Relaxed structures: Sr2SbBr

One point defect at a time was put into Sr2SbBr: Br vacancy; Sb vacancy. The perfect cell has 28 atoms. Its lattice was held, and the atoms relaxed.

A neutral Br vacancy in Sr2SbBr (R-3m), 28-atom cell, spin-polarized, relaxed in r2SCAN (VASP):
{"group": "R-3", "cell": {"a": 12.711, "c": 22.257}, "sites": [["Br", "18f", 0.043, 0.2322, 0.667], ["Sb", "3b", 0, 0, 0.5], ["Sb", "18f", 0.0481, 0.2378, 0.1646], ["Sr", "6c", 0, 0, 0.2407], ["Sr", "18f", 0.0488, 0.242, 0.9096], ["Sr", "18f", 0.0489, 0.238, 0.4244]]}

A neutral Br vacancy in Sr2SbBr (R-3m), 28-atom cell, spin-polarized, relaxed in PBEsol (VASP):
{"group": "R-3", "cell": {"a": 12.548, "c": 21.837}, "sites": [["Br", "18f", 0.0438, 0.2331, 0.6669], ["Sb", "3b", 0, 0, 0.5], ["Sb", "18f", 0.0483, 0.2375, 0.1646], ["Sr", "6c", 0, 0, 0.242], ["Sr", "18f", 0.0487, 0.238, 0.4234], ["Sr", "18f", 0.0491, 0.2426, 0.9105]]}

A neutral Sb vacancy in Sr2SbBr (R-3m), 28-atom cell, spin-polarized, relaxed in r2SCAN (VASP):
{"group": "R-3", "cell": {"a": 12.711, "c": 22.257}, "sites": [["Br", "3b", 0, 0, 0.5], ["Br", "18f", 0.0454, 0.2369, 0.1663], ["Sb", "18f", 0.0516, 0.243, "2/3"], ["Sr", "6c", 0, 0, 0.2582], ["Sr", "18f", 0.0465, 0.2344, 0.9231], ["Sr", "18f", 0.0496, 0.2386, 0.4092]]}

A neutral Sb vacancy in Sr2SbBr (R-3m), 28-atom cell, spin-polarized, relaxed in PBEsol (VASP):
{"group": "R-3", "cell": {"a": 12.548, "c": 21.837}, "sites": [["Br", "3b", 0, 0, 0.5], ["Br", "18f", 0.0451, 0.2358, 0.1662], ["Sb", "18f", 0.0512, 0.2428, 0.6663], ["Sr", "6c", 0, 0, 0.2576], ["Sr", "18f", 0.047, 0.2346, 0.9225], ["Sr", "18f", 0.0494, 0.2386, 0.4106]]}
